Relaxed structures from a DFT study of these cases:
- As on Ga's site with added H near the interface of Al2O3 on As-terminated In0.5Ga0.5As(001)
- As on Ga's site near the interface of Al2O3 on As-terminated In0.5Ga0.5As(001)

They can include metastable forms and reference structures, such as a clean host or a free molecule. Learned potentials proposed many of the starting structures, and made any amorphous part.

A periodic cell (Al58As57Ga23H5In24O81, charge +1), relaxed in r2SCAN:
248
Lattice="11.849 0 0 0 11.7451 0 -0.5169 -0.4714 31.2563" pbc="T T T"
As 0.916 0.722 0.225
As 7.949 2.068 0.246
As 4.143 4.724 0.215
As 8.113 7.733 0.269
As 10.649 4.837 0.397
H 5.252 5.747 0.409
As 0.672 6.502 0.504
As 3.454 9.32 0.625
As 9.592 9.696 0.645
In 11.802 2.756 1.553
In 5.78 8.714 1.558
Ga 2.637 11.432 1.589
Ga 8.509 -0.001 1.744
In 5.724 2.946 1.674
Ga 2.626 5.715 1.914
Ga 9.019 5.933 1.866
In 11.681 8.606 1.89
As 4.106 1.279 2.966
As 10.076 1.386 3.103
As 7.399 4.414 3.11
As 4.16 7.22 3.201
As 7.243 10.167 3.213
As 1.392 4.125 3.293
As 1.393 10.113 3.315
As 10.144 7.273 3.53
In 5.652 -0.068 4.623
Ga 2.834 2.691 4.591
Ga 8.702 2.834 4.577
In 11.564 11.598 4.64
In 5.724 5.742 4.65
Ga 2.725 8.586 4.742
In -0.037 5.732 4.829
Ga 8.65 8.745 4.755
As 4.214 4.123 6.032
As 1.41 1.287 6.09
As 7.346 1.333 6.082
As 10.055 4.272 6.131
As 4.108 10.183 6.133
As 7.284 7.224 6.163
As 10.05 10.152 6.202
As 1.622 7.048 6.335
In 11.623 2.719 7.533
In -0.12 8.586 7.508
In 5.798 2.815 7.598
Ga 8.694 5.755 7.59
In 5.716 8.738 7.601
Ga 2.685 11.564 7.6
Ga 8.677 11.627 7.581
Ga 3.286 5.26 8.012
H 4.25 4.339 9.003
As 4.141 1.303 9.083
As 10.03 1.33 9.058
As 1.325 4.221 9.106
As 7.354 4.302 9.086
As 10.054 7.233 9.05
As 4.135 7.3 9.095
As 1.361 10.117 9.084
As 7.319 10.194 9.078
In 11.609 -0.152 10.493
Ga 8.719 2.833 10.502
In 5.693 5.772 10.493
Ga 2.737 8.672 10.544
Ga 8.68 8.706 10.534
In 5.766 -0.141 10.641
As 2.752 2.788 10.558
In 11.555 5.747 10.588
As 1.363 1.35 12.02
As 7.375 1.421 12.011
As 1.346 7.188 11.992
As 7.307 7.209 12.006
As 4.181 10.046 11.999
As 10.057 10.174 12.042
As 10.048 4.206 12.057
As 4.113 4.271 12.067
Ga 2.843 -0.175 13.334
Ga 8.646 5.719 13.417
Ga 8.75 -0.014 13.483
Ga 2.588 5.689 13.506
In -0.217 8.657 13.501
In -0.202 2.843 13.637
In 5.811 2.809 13.58
In 5.771 8.635 13.591
As 4.135 1.257 14.808
As 1.395 10.265 14.788
As 4.008 7.106 14.894
As 9.958 7.144 14.878
As 7.403 10.285 14.89
As 10.111 1.34 15.143
As 7.304 4.434 15.055
As 1.368 4.261 15.169
Ga 2.84 8.868 16.227
Ga 8.767 8.787 16.312
In 5.624 -0.198 16.393
Ga 2.776 2.529 16.43
Ga 8.683 2.937 16.481
In 11.499 5.803 16.511
In -0.103 -0.226 16.617
In 5.496 5.731 16.577
As 0.754 7.992 17.482
As 6.572 7.977 17.499
H 8.421 0.331 17.747
As 4.562 3.537 17.733
As 2.115 0.567 17.763
As 7.313 1.369 17.787
As 4.639 9.585 17.831
As 10.631 9.471 17.916
As 9.976 4.51 18.249
H 1.105 7.729 18.932
Al 3.015 3.965 19.431
O 9.625 -0.227 19.731
O 1.411 4.681 19.742
O 6.873 5.915 19.814
O 0.002 1.979 19.946
Al -0.159 3.764 19.864
Al 6.916 7.865 19.902
Al 8.626 5.726 19.974
Al 1.576 1.071 20.058
Al 7.466 1.766 20.227
O 6.945 9.645 20.164
O 4.555 0.357 20.304
O 8.773 7.503 20.39
Al 10.412 1.07 20.498
O 9.14 2.354 20.519
O 3.824 5.179 20.548
Al 8.354 10.683 20.506
O 2.761 2.487 20.559
O 6.079 2.802 20.713
Al 5.664 10.85 20.672
Al 4.484 1.962 20.781
Al 5.473 5.77 20.873
O 7.16 0.181 20.981
Al 2.135 5.856 21.034
O 5.455 7.541 21.077
O 1.149 -0.101 21.265
O 2.641 7.534 21.398
O 11.15 3.885 21.587
O 8.738 4.976 21.6
O 0.39 6.408 21.589
Al 9.856 8.254 21.654
O -0.295 8.911 21.829
O 9.139 9.88 21.87
Al 9.339 3.343 22.018
Al 4.144 8.338 22.013
O 4.752 10.052 22.029
O 10.51 0.762 22.276
O 6.235 5.148 22.398
Al 1.089 7.872 22.379
Al 0.664 10.422 22.359
O 4.384 2.678 22.497
Al 6.166 3.348 22.463
O 1.989 4.788 22.501
O 7.79 2.57 22.633
Al 0.184 5.014 22.629
Al 2.72 3.251 22.837
Al 7.922 5.915 22.922
O 9.296 7.173 22.981
O 1.95 9.416 23.02
Al 9.742 10.855 23.216
Al 11.414 1.862 23.346
O 1.244 2.443 23.332
Al 4.799 10.99 23.594
O 5.893 0.766 23.728
O 10.102 3.021 23.676
O 4.11 7.728 23.714
O 11.419 10.739 23.809
O 8.48 0.035 24.005
Al 7.48 1.49 24.005
O 3.541 0.525 24.131
O 1.237 7.318 24.08
O 7.097 7.085 24.214
O 6.107 3.166 24.307
O -0.399 5.186 24.318
O 8.309 4.867 24.384
O 6.146 10.032 24.381
Al 4.645 1.945 24.451
O 9.069 9.451 24.522
O 3.234 3.313 24.645
Al 8.82 7.729 24.618
Al 2.588 8.581 24.56
Al 5.404 7.197 24.782
Al 9.959 4.315 24.907
O 3.776 9.975 24.853
O -0.043 1.398 25.022
Al 7.731 10.462 24.97
Al 6.682 4.628 25.117
Al 1.511 2.382 25.242
O 5.125 5.493 25.274
Al 0.818 6.11 25.317
Al -0.134 -0.295 25.399
Al 3.025 -0.297 25.682
O 7.902 1.67 25.801
Al 3.615 4.631 25.831
O 2.472 5.899 25.937
O 1.359 10.737 25.929
O 9.58 6.967 25.951
Al 5.334 9.855 26
O 2.462 1.3 26.298
O 4.95 1.967 26.269
O 0.971 3.674 26.263
O 5.341 8.096 26.316
O 2.244 8.435 26.317
O 9.86 3.462 26.449
O 10.313 0.027 26.481
Al 9.536 1.666 26.595
O 7.127 10.258 26.604
Al 6.565 2.322 26.774
O 6.821 4.087 26.761
O 0.3 6.714 26.905
O 4.423 11.112 26.887
Al 10.586 7.547 27.247
O 11.15 9.246 27.262
Al 1.142 9.549 27.338
O 3.522 3.855 27.462
Al 2.148 6.978 27.478
Al 3.506 2.035 27.55
Al 1.103 3.652 27.997
Al 5.215 7.615 28.049
Al 10.632 10.818 27.994
O 3.842 6.521 28.242
Al 9.697 3.703 28.304
Al 7.703 10.01 28.269
O 9.388 1.925 28.367
O 6.909 2.014 28.437
Al 6.762 4.843 28.356
O 6.597 6.578 28.43
O 8.421 8.454 28.371
O 0.475 11.126 28.37
O 1.862 2.129 28.634
O 11.355 4.099 28.698
O 1.687 5.292 28.707
O 1.777 8.44 28.658
O 9.06 11.106 28.733
Al 4.76 11.213 28.654
O 8.47 4.907 28.766
O 10.348 6.752 28.839
O 4.71 9.153 28.785
O 4.463 1.333 28.909
Al 3.624 4.891 28.985
O 6.556 11.163 29.021
Al 8.448 6.851 29.103
Al 8.012 0.798 29.212
O 5.432 4.092 29.227
O 2.983 11.034 29.193
Al 1.557 0.451 29.354
Al -0.082 5.73 29.357
Al 3.063 9.268 29.581
Al 5.679 2.35 29.708
H 9.5 9.429 30.473

A periodic cell (Al58As57Ga23H5In24O81, charge +1), relaxed in r2SCAN:
248
Lattice="11.849 0 0 0 11.7451 0 -0.5169 -0.4714 31.2563" pbc="T T T"
As 0.958 0.696 0.219
As 7.968 2.041 0.247
As 4.127 4.612 0.174
As 8.137 7.697 0.251
As 10.645 4.781 0.392
H 5.214 5.653 0.396
As 0.668 6.446 0.479
As 3.494 9.316 0.632
As 9.619 9.659 0.622
In -0.024 2.712 1.537
In 5.82 8.667 1.526
Ga 2.671 11.424 1.599
In 5.749 2.888 1.675
Ga 8.542 11.707 1.721
Ga 2.614 5.618 1.86
Ga 9.019 5.894 1.857
In 11.704 8.561 1.862
As 4.122 1.267 3.014
As 10.128 1.332 3.07
As 7.408 4.37 3.116
As 4.201 7.074 3.104
As 7.281 10.119 3.184
As 1.412 4.062 3.301
As 1.412 10.068 3.288
As 10.156 7.242 3.509
Ga 8.761 2.784 4.526
Ga 2.822 8.494 4.571
In 5.684 11.609 4.605
In 11.609 11.573 4.642
Ga 2.861 2.683 4.666
In 5.714 5.659 4.684
In 11.725 5.599 4.779
Ga 8.669 8.708 4.752
As 7.408 1.31 5.991
As 4.163 9.965 5.988
As 1.447 1.24 6.122
As 7.303 7.169 6.143
As 4.161 4.161 6.193
As 10.058 4.171 6.18
As 1.468 7.127 6.174
As 10.065 10.139 6.186
Ga 2.772 11.351 7.411
In 5.878 2.737 7.526
In 11.717 2.715 7.631
Ga 2.826 5.688 7.638
Ga 8.676 5.705 7.594
In 11.678 8.622 7.609
In 5.748 8.652 7.621
Ga 8.704 11.627 7.571
As 4.537 0.782 8.619
As 10.039 1.33 9.075
As 7.295 4.273 9.102
As 4.127 7.196 9.089
As 10.034 7.183 9.071
As 1.414 10.124 9.079
As 7.401 10.114 9.054
As 1.334 4.346 9.172
H 3.62 1.676 9.451
In -0.171 -0.091 10.524
Ga 8.7 2.829 10.522
Ga 8.729 8.696 10.543
In 5.691 5.76 10.586
In 11.542 5.771 10.637
Ga 2.749 8.641 10.55
In 5.857 11.49 10.613
As 2.761 3.004 10.71
As 7.314 1.443 12.007
As 1.311 7.249 12.035
As 7.283 7.27 12.02
As 4.143 10.093 11.995
As 10.069 10.227 12.035
As 1.315 1.51 12.072
As 10.001 4.238 12.08
As 4.043 4.447 12.242
Ga 2.799 -0.081 13.317
Ga 8.612 5.763 13.438
Ga 8.724 0.032 13.479
In 11.614 8.734 13.543
In 5.763 2.872 13.589
Ga 2.553 5.842 13.625
In 5.718 8.694 13.614
In 11.589 2.901 13.697
As 4.115 1.298 14.821
As 1.392 10.343 14.814
As 9.94 7.191 14.895
As 7.387 10.323 14.89
As 3.968 7.229 15
As 7.27 4.48 15.075
As 10.061 1.386 15.17
As 1.336 4.325 15.208
Ga 8.75 8.837 16.328
Ga 2.823 8.984 16.318
In 5.623 -0.145 16.399
Ga 2.757 2.584 16.439
Ga 8.651 2.986 16.497
In 11.479 5.862 16.547
In -0.129 -0.16 16.633
In 5.471 5.785 16.609
As 6.563 8.026 17.526
As 0.731 8.061 17.514
H 8.412 0.382 17.745
As 4.554 3.564 17.748
As 2.098 0.626 17.781
As 7.298 1.413 17.798
As 10.606 9.534 17.932
As 4.662 9.672 17.901
As 9.967 4.533 18.261
H 1.065 7.796 18.968
Al 3.004 3.975 19.448
O 9.591 -0.21 19.745
O 1.4 4.689 19.75
O 6.866 5.921 19.821
Al -0.171 3.772 19.872
Al 6.912 7.869 19.921
O -0.008 1.986 19.966
Al 8.618 5.732 19.984
Al 1.571 1.087 20.087
Al 7.457 1.775 20.234
O 6.938 9.641 20.194
O 4.512 0.376 20.315
O 8.768 7.506 20.401
Al 10.398 1.076 20.505
O 9.133 2.364 20.524
Al 8.327 10.694 20.528
O 2.745 2.517 20.629
O 3.815 5.183 20.564
Al 5.62 10.845 20.628
O 6.075 2.822 20.716
Al 4.485 1.978 20.792
Al 5.468 5.771 20.882
O 7.118 0.19 20.966
Al 2.125 5.862 21.046
O 5.447 7.539 21.087
O 1.146 -0.098 21.278
O 2.629 7.539 21.403
O 11.139 3.894 21.594
O 8.729 4.979 21.608
O 0.381 6.412 21.6
Al 9.849 8.262 21.661
O -0.301 8.916 21.838
O 9.133 9.888 21.879
Al 9.334 3.348 22.024
Al 4.135 8.34 22.014
O 4.732 10.055 22.015
O 10.501 0.76 22.281
O 6.232 5.153 22.409
Al 1.079 7.874 22.391
Al 0.663 10.423 22.368
O 4.398 2.677 22.511
Al 6.169 3.354 22.47
O 1.981 4.787 22.508
O 7.787 2.566 22.634
Al 0.179 5.015 22.637
Al 2.709 3.232 22.787
Al 7.921 5.921 22.93
O 9.297 7.176 22.988
O 1.943 9.413 23.03
Al 9.745 10.865 23.219
Al 11.409 1.859 23.349
O 1.238 2.435 23.319
Al 4.799 10.988 23.581
O 5.893 0.76 23.735
O 10.097 3.017 23.68
O 4.104 7.724 23.714
O 11.421 10.745 23.815
O 8.477 0.035 24.006
Al 7.476 1.49 24.009
O 3.537 0.521 24.119
O 1.231 7.314 24.091
O 7.099 7.086 24.22
O 6.114 3.161 24.312
O -0.403 5.182 24.326
Al 4.64 1.944 24.44
O 8.31 4.867 24.388
O 6.144 10.023 24.369
O 9.073 9.452 24.529
O 3.226 3.305 24.629
Al 8.823 7.731 24.624
Al 2.588 8.577 24.564
Al 5.402 7.192 24.776
O 3.777 9.971 24.848
Al 9.957 4.311 24.911
O -0.04 1.403 25.026
Al 7.727 10.458 24.961
Al 6.683 4.626 25.118
Al 1.522 2.386 25.225
O 5.126 5.487 25.269
Al 0.821 6.096 25.325
Al -0.126 -0.29 25.402
Al 3.027 -0.299 25.672
O 7.904 1.665 25.805
Al 3.614 4.621 25.814
O 2.481 5.899 25.937
O 1.364 10.732 25.93
O 9.585 6.964 25.953
Al 5.332 9.85 25.989
O 2.463 1.297 26.288
O 4.952 1.961 26.261
O 0.981 3.679 26.251
O 5.339 8.091 26.31
O 2.25 8.432 26.323
O 10.32 0.025 26.482
O 9.863 3.456 26.451
Al 9.54 1.661 26.594
O 7.123 10.252 26.596
Al 6.565 2.317 26.773
O 6.824 4.081 26.759
O 0.307 6.701 26.919
O 4.424 11.107 26.879
Al 10.592 7.546 27.245
O 11.159 9.241 27.265
Al 1.152 9.545 27.342
O 3.53 3.846 27.447
Al 3.513 2.026 27.536
Al 2.163 6.974 27.477
Al 1.112 3.642 27.986
Al 5.225 7.608 28.041
Al 10.639 10.813 27.992
O 3.854 6.514 28.246
Al 9.704 3.694 28.306
Al 7.707 10.004 28.258
O 9.391 1.917 28.368
O 6.91 2.013 28.44
Al 6.77 4.836 28.35
O 6.609 6.572 28.416
O 8.426 8.45 28.363
O 0.482 11.12 28.369
O 1.867 2.119 28.623
Al 4.767 11.206 28.644
O 11.364 4.094 28.687
O 1.702 5.283 28.697
O 1.787 8.432 28.664
O 9.065 11.098 28.729
O 8.478 4.901 28.762
O 10.353 6.748 28.835
O 4.723 9.145 28.781
O 4.466 1.325 28.9
Al 3.634 4.875 28.969
O 6.562 11.16 29.012
Al 8.454 6.842 29.085
Al 8.014 0.79 29.204
O 5.44 4.091 29.221
O 2.994 11.021 29.189
Al 1.573 0.443 29.345
Al -0.064 5.731 29.32
Al 3.079 9.257 29.581
Al 5.673 2.346 29.708
H 9.53 9.379 30.448

A periodic cell (Al58As57Ga23H5In24O81, charge +2, net moment 1 μB), relaxed in r2SCAN:
248
Lattice="11.849 0 0 0 11.7451 0 -0.5169 -0.4714 31.2563" pbc="T T T"
As 0.928 0.705 0.237
As 4.152 4.723 0.221
As 7.956 2.061 0.251
As 8.126 7.724 0.277
As 10.649 4.827 0.409
H 5.257 5.749 0.419
As 0.67 6.489 0.487
As 3.468 9.304 0.637
As 9.603 9.691 0.65
In 11.796 2.735 1.547
In 5.811 8.718 1.542
Ga 2.646 11.416 1.596
Ga 8.515 -0.005 1.738
In 5.73 2.943 1.66
Ga 2.623 5.715 1.894
Ga 9.027 5.93 1.877
In 11.698 8.593 1.873
As 4.121 1.267 2.964
As 10.078 1.373 3.113
As 7.409 4.397 3.109
As 4.179 7.204 3.186
As 7.257 10.164 3.219
As 1.407 4.107 3.278
As 1.398 10.094 3.325
As 10.158 7.28 3.534
Ga 2.824 2.652 4.573
Ga 8.697 2.82 4.578
In 5.758 5.746 4.643
In 11.567 11.585 4.642
In 5.661 11.668 4.622
Ga 2.803 8.608 4.714
In 11.761 5.651 4.787
Ga 8.661 8.748 4.761
As 4.163 4.163 6.017
As 1.404 1.282 6.09
As 7.316 1.354 6.091
As 10.035 4.247 6.154
As 7.289 7.233 6.168
As 4.124 10.182 6.151
As 10.046 10.162 6.214
As 1.523 7.104 6.251
In 11.638 2.721 7.55
Ga 8.666 -0.097 7.588
In 5.772 2.853 7.601
Ga 8.686 5.764 7.59
In 11.689 8.624 7.594
In 5.73 8.738 7.622
Ga 2.688 11.573 7.595
Ga 2.967 5.61 7.714
H 4.207 4.567 8.43
As 4.14 1.321 9.082
As 10.03 1.339 9.062
As 1.349 4.255 9.086
As 7.343 4.312 9.089
As 10.04 7.215 9.076
As 4.131 7.291 9.108
As 1.382 10.133 9.1
As 7.321 10.208 9.086
In 11.606 -0.143 10.505
As 2.754 2.806 10.545
Ga 8.713 2.836 10.51
In 5.711 5.787 10.513
Ga 8.678 8.72 10.549
In 11.567 5.74 10.605
Ga 2.745 8.68 10.57
In 5.77 -0.125 10.65
As 1.361 1.375 12.011
As 7.377 1.429 12.018
As 4.117 4.274 12.05
As 1.343 7.201 11.997
As 7.301 7.231 12.016
As 4.188 10.062 12.003
As 10.058 10.18 12.049
As 10.041 4.212 12.058
Ga 2.848 -0.158 13.333
Ga 8.642 5.723 13.423
Ga 8.752 -0.005 13.494
Ga 2.59 5.703 13.503
In -0.221 8.664 13.515
In 5.815 2.818 13.588
In -0.209 2.858 13.648
In 5.767 8.654 13.613
As 4.135 1.269 14.808
As 1.391 10.284 14.779
As 4.008 7.113 14.891
As 9.953 7.15 14.88
As 7.404 10.299 14.899
As 10.109 1.349 15.148
As 7.302 4.444 15.06
As 1.372 4.274 15.163
Ga 2.838 8.883 16.217
Ga 8.763 8.794 16.319
In 5.622 -0.182 16.405
Ga 2.775 2.538 16.431
Ga 8.682 2.948 16.495
In 11.499 5.809 16.515
In -0.106 -0.218 16.623
In 5.491 5.741 16.584
As 0.755 8.003 17.469
As 6.57 7.982 17.499
As 4.562 3.545 17.726
H 8.42 0.34 17.75
As 2.117 0.57 17.756
As 7.312 1.377 17.797
As 4.633 9.589 17.822
As 10.631 9.478 17.915
As 9.981 4.51 18.249
H 1.118 7.747 18.917
Al 3.019 3.962 19.435
O 9.625 -0.231 19.729
O 1.413 4.676 19.744
O 6.871 5.916 19.812
O 0.005 1.973 19.943
Al -0.154 3.757 19.868
Al 6.914 7.865 19.906
Al 8.623 5.726 19.976
Al 1.578 1.065 20.057
Al 7.464 1.766 20.246
O 6.942 9.645 20.164
O 4.558 0.347 20.304
O 8.773 7.502 20.389
Al 10.413 1.065 20.498
O 9.143 2.352 20.517
O 2.765 2.477 20.546
Al 8.355 10.679 20.509
O 3.825 5.173 20.552
O 6.068 2.798 20.717
Al 5.67 10.848 20.689
Al 4.479 1.948 20.794
Al 5.472 5.768 20.875
O 7.165 0.178 20.992
Al 2.135 5.85 21.039
O 5.455 7.539 21.079
O 1.154 -0.11 21.261
O 2.641 7.527 21.406
O 11.151 3.879 21.589
O 8.737 4.972 21.599
O 0.39 6.402 21.594
Al 9.858 8.249 21.656
O -0.294 8.905 21.834
O 9.139 9.874 21.871
Al 9.34 3.34 22.017
Al 4.143 8.332 22.019
O 4.753 10.047 22.037
O 10.512 0.757 22.275
O 6.234 5.145 22.4
Al 1.088 7.865 22.388
Al 0.668 10.416 22.359
O 4.378 2.669 22.506
Al 6.161 3.346 22.466
O 1.987 4.78 22.507
O 7.786 2.564 22.625
Al 0.183 5.009 22.633
Al 2.719 3.249 22.857
Al 7.922 5.912 22.924
O 9.298 7.167 22.983
O 1.95 9.408 23.028
Al 9.744 10.848 23.217
O 1.245 2.432 23.344
Al 11.411 1.855 23.35
Al 4.8 10.982 23.602
O 5.894 0.759 23.729
O 10.097 3.014 23.675
O 4.11 7.722 23.72
O 11.424 10.738 23.808
O 8.483 0.029 24.005
Al 7.483 1.484 24
O 3.542 0.518 24.139
O 1.236 7.309 24.091
O 7.099 7.08 24.218
O 6.109 3.16 24.31
O -0.398 5.176 24.324
O 8.309 4.862 24.385
O 6.148 10.027 24.388
Al 4.647 1.937 24.454
O 9.072 9.447 24.525
Al 8.822 7.725 24.619
Al 2.589 8.573 24.564
O 3.235 3.307 24.656
Al 5.407 7.193 24.786
Al 9.957 4.309 24.905
O 3.777 9.967 24.862
O -0.056 1.398 25.034
Al 7.735 10.458 24.974
Al 6.684 4.624 25.119
Al 1.506 2.374 25.251
O 5.128 5.489 25.28
Al 0.82 6.096 25.327
Al -0.134 -0.301 25.399
Al 3.025 -0.305 25.688
O 7.909 1.665 25.798
Al 3.621 4.625 25.837
O 2.476 5.893 25.947
O 1.357 10.732 25.938
O 9.583 6.963 25.953
Al 5.336 9.85 26.006
O 2.46 1.292 26.305
O 4.955 1.955 26.272
O 0.974 3.67 26.273
O 5.346 8.09 26.324
O 2.242 8.429 26.324
O 9.863 3.457 26.448
O 10.313 0.013 26.485
Al 9.547 1.658 26.586
O 7.129 10.258 26.61
Al 6.572 2.314 26.769
O 6.824 4.08 26.763
O 0.305 6.694 26.927
O 4.419 11.101 26.898
Al 10.59 7.541 27.247
O 11.154 9.236 27.27
Al 1.144 9.541 27.344
Al 3.514 2.025 27.549
O 3.531 3.845 27.466
Al 2.161 6.975 27.478
Al 1.106 3.637 28.006
Al 10.635 10.809 27.996
Al 5.225 7.608 28.054
O 3.849 6.515 28.25
Al 9.701 3.696 28.294
Al 7.703 10.008 28.274
O 9.394 1.917 28.363
O 6.916 2.01 28.436
Al 6.765 4.829 28.36
O 6.602 6.565 28.439
O 8.41 8.451 28.386
O 0.477 11.114 28.384
O 1.865 2.117 28.645
O 11.355 4.095 28.703
O 1.699 5.274 28.717
O 1.782 8.431 28.666
O 9.066 11.098 28.743
Al 4.764 11.205 28.662
O 8.474 4.895 28.772
O 10.344 6.748 28.84
O 4.718 9.143 28.799
O 4.465 1.325 28.914
Al 3.628 4.883 28.983
O 6.56 11.163 29.03
Al 8.447 6.84 29.095
Al 8.021 0.795 29.205
O 5.435 4.083 29.237
O 2.99 11.022 29.214
Al -0.07 5.735 29.325
Al 1.564 0.44 29.356
Al 3.071 9.255 29.585
Al 5.684 2.339 29.7
H 9.501 9.421 30.476

A periodic cell (Al58As57Ga23H5In24O81, charge +2, net moment 1 μB), relaxed in r2SCAN:
248
Lattice="11.849 0 0 0 11.7451 0 -0.5169 -0.4714 31.2563" pbc="T T T"
As 0.932 0.745 0.231
As 7.943 2.064 0.231
As 4.132 4.696 0.194
As 8.149 7.713 0.264
As 10.645 4.843 0.385
H 5.216 5.746 0.385
As 0.662 6.509 0.428
As 9.596 9.702 0.626
As 4.002 9.939 0.648
In 11.801 2.782 1.549
Ga 8.53 0.015 1.728
In 5.752 2.981 1.655
In 5.978 8.621 1.687
Ga 2.627 11.678 1.733
Ga 2.581 5.687 1.843
In 11.685 8.602 1.845
Ga 9.04 5.944 1.877
As 4.158 1.4 3.08
As 10.093 1.404 3.086
As 7.408 4.442 3.103
As 4.123 7.227 3.105
As 1.417 10.129 3.248
As 1.41 4.133 3.302
As 7.32 10.209 3.272
As 10.162 7.311 3.521
Ga 8.721 2.858 4.563
In 5.735 5.781 4.639
In 11.602 11.635 4.628
In 5.678 -0.06 4.664
Ga 2.865 2.793 4.702
Ga 2.825 8.692 4.664
In 11.733 5.67 4.782
Ga 8.705 8.782 4.805
As 1.433 1.309 6.102
As 7.378 1.377 6.059
As 1.466 7.239 6.142
As 4.198 4.276 6.152
As 10.04 4.252 6.164
As 7.298 7.258 6.153
As 4.145 10.172 6.151
As 10.09 10.212 6.219
Ga 8.699 -0.066 7.613
In 11.64 2.72 7.583
In 5.836 2.818 7.589
Ga 2.832 5.794 7.564
Ga 8.673 5.766 7.603
In 11.686 8.679 7.64
Ga 2.698 11.556 7.605
In 5.735 8.716 7.659
As 4.234 1.24 9.001
As 1.339 4.375 8.976
As 10.065 1.328 9.11
As 7.338 4.319 9.112
As 4.146 7.206 9.09
As 10.051 7.213 9.078
As 1.398 10.143 9.137
As 7.342 10.212 9.082
H 4.11 4.053 9.318
As 3.16 3.188 10.179
Ga 8.73 2.845 10.528
In -0.143 -0.069 10.623
In 11.574 5.733 10.626
In 5.767 5.821 10.607
Ga 2.781 8.643 10.558
Ga 8.723 8.749 10.554
In 5.785 -0.153 10.681
As 1.491 1.504 11.91
As 7.385 1.427 12.03
As 1.357 7.197 12.012
As 7.358 7.286 12.042
As 4.167 10.06 12.023
As 10.069 4.191 12.088
As 10.094 10.195 12.051
As 4.19 4.356 12.161
Ga 2.758 -0.103 13.275
Ga 8.668 5.722 13.432
Ga 8.771 -0.009 13.504
In -0.202 8.675 13.533
In -0.126 2.746 13.591
In 5.822 2.796 13.627
Ga 2.585 5.706 13.553
In 5.76 8.665 13.63
As 4.12 1.237 14.802
As 1.423 10.278 14.804
As 4.017 7.115 14.933
As 9.971 7.151 14.896
As 7.415 10.296 14.911
As 7.318 4.44 15.07
As 10.133 1.347 15.151
As 1.354 4.244 15.165
Ga 8.779 8.794 16.334
Ga 2.845 8.878 16.26
In 5.616 -0.193 16.397
Ga 2.781 2.533 16.423
Ga 8.704 2.937 16.483
In 11.513 5.793 16.518
In -0.091 -0.229 16.629
In 5.506 5.722 16.608
As 0.764 7.984 17.495
As 6.581 7.974 17.511
H 8.419 0.324 17.73
As 2.126 0.584 17.784
As 7.317 1.367 17.77
As 4.559 3.513 17.759
As 10.646 9.469 17.938
As 4.656 9.592 17.857
As 9.978 4.497 18.247
H 1.119 7.722 18.945
Al 2.999 3.948 19.446
O 9.592 -0.258 19.731
O 1.394 4.655 19.752
O 6.86 5.891 19.82
Al -0.172 3.73 19.863
Al 6.904 7.838 19.913
O -0.008 1.942 19.961
Al 8.616 5.701 19.97
Al 1.57 1.043 20.087
Al 7.457 1.739 20.206
O 6.924 9.611 20.185
O 4.513 0.341 20.306
O 8.762 7.475 20.394
Al 10.394 1.033 20.491
O 9.131 2.323 20.511
Al 8.323 10.657 20.517
O 3.807 5.155 20.566
Al 5.622 10.818 20.641
O 2.739 2.49 20.654
O 6.081 2.789 20.703
Al 4.49 1.948 20.769
Al 5.461 5.741 20.88
O 7.121 0.16 20.959
Al 2.114 5.833 21.049
O 5.44 7.508 21.09
O 1.152 -0.138 21.285
O 2.618 7.507 21.426
O 11.135 3.852 21.586
O 8.728 4.945 21.594
O 0.371 6.38 21.611
Al 9.845 8.229 21.653
O -0.309 8.881 21.856
O 9.124 9.854 21.874
Al 9.329 3.311 22.006
Al 4.128 8.306 22.02
O 4.72 10.024 22.019
O 10.495 0.718 22.27
O 6.23 5.12 22.407
Al 1.067 7.833 22.42
Al 0.659 10.386 22.374
O 4.406 2.634 22.504
Al 6.169 3.32 22.458
O 1.971 4.745 22.503
O 7.783 2.535 22.628
Al 0.171 4.974 22.63
Al 2.7 3.178 22.731
Al 7.919 5.888 22.913
O 9.288 7.144 22.98
O 1.923 9.374 23.063
Al 9.74 10.834 23.21
Al 11.402 1.82 23.335
O 1.234 2.39 23.306
Al 4.785 10.954 23.582
O 5.886 0.721 23.744
O 10.088 2.976 23.665
O 4.095 7.7 23.727
O 11.415 10.726 23.82
O 8.47 0.001 23.999
Al 7.472 1.456 23.996
O 3.527 0.489 24.119
O 1.222 7.267 24.127
O 7.093 7.048 24.222
O 6.111 3.131 24.31
O 11.435 5.143 24.321
Al 4.63 1.918 24.421
O 8.307 4.838 24.374
O 6.128 9.98 24.368
O 9.06 9.421 24.53
O 3.217 3.278 24.611
Al 8.812 7.7 24.613
Al 2.574 8.537 24.586
Al 5.399 7.171 24.778
Al 9.946 4.271 24.886
O 3.759 9.943 24.866
Al 7.712 10.428 24.95
O -0.055 1.396 25.031
Al 6.678 4.609 25.096
Al 1.519 2.378 25.2
O 5.12 5.465 25.264
Al 0.822 6.013 25.345
Al -0.131 -0.302 25.399
Al 3.011 -0.319 25.672
O 7.906 1.641 25.791
Al 3.611 4.594 25.793
O 2.495 5.887 25.953
O 9.574 6.944 25.951
Al 5.317 9.83 25.988
O 1.347 10.719 25.961
O 0.988 3.697 26.222
O 2.445 1.285 26.278
O 4.939 1.935 26.253
O 5.335 8.07 26.319
O 9.862 3.433 26.436
O 2.233 8.416 26.362
O 10.315 -0.001 26.483
Al 9.54 1.638 26.575
O 7.104 10.252 26.592
Al 6.56 2.3 26.737
O 6.819 4.064 26.744
O 4.406 11.086 26.888
O 0.304 6.645 26.953
Al 10.593 7.52 27.224
O 11.152 9.211 27.278
O 3.525 3.826 27.438
Al 1.136 9.53 27.366
Al 3.508 2.009 27.514
Al 2.17 6.945 27.483
Al 1.108 3.63 27.965
Al 5.226 7.585 28.042
Al 10.615 10.787 27.986
Al 9.696 3.682 28.274
Al 6.761 4.801 28.34
O 3.85 6.503 28.267
Al 7.676 10.006 28.255
O 9.384 1.905 28.356
O 6.898 1.996 28.41
O 6.6 6.538 28.424
O 8.367 8.447 28.385
O 0.45 11.093 28.406
O 1.846 2.107 28.609
Al 4.752 11.207 28.643
O 11.355 4.09 28.662
O 1.708 5.255 28.695
O 1.771 8.401 28.715
O 9.045 11.088 28.726
O 8.468 4.876 28.758
O 10.318 6.743 28.818
O 4.706 9.113 28.797
O 4.441 1.313 28.901
Al 3.63 4.854 28.958
O 6.538 11.158 29.019
Al 8.43 6.826 29.055
Al 8.011 0.793 29.183
O 5.425 4.065 29.219
O 2.964 11.004 29.178
Al 1.548 0.443 29.335
Al -0.071 5.739 29.253
Al 3.07 9.246 29.56
Al 5.672 2.321 29.678
H 9.478 9.421 30.446
